Relaxed crystal structures

TlY4N3 (P63/mmc), relaxed in r2SCAN:
{"group": "P6_3/mmc", "cell": {"a": 3.501, "c": 26.92}, "sites": [["Y", "4e", 0, 0, 0.1529], ["Y", "4f", "1/3", "2/3", 0.0508], ["Tl", "2c", "1/3", "2/3", 0.25], ["N", "2a", 0, 0, 0], ["N", "4f", "1/3", "2/3", 0.6071]]}
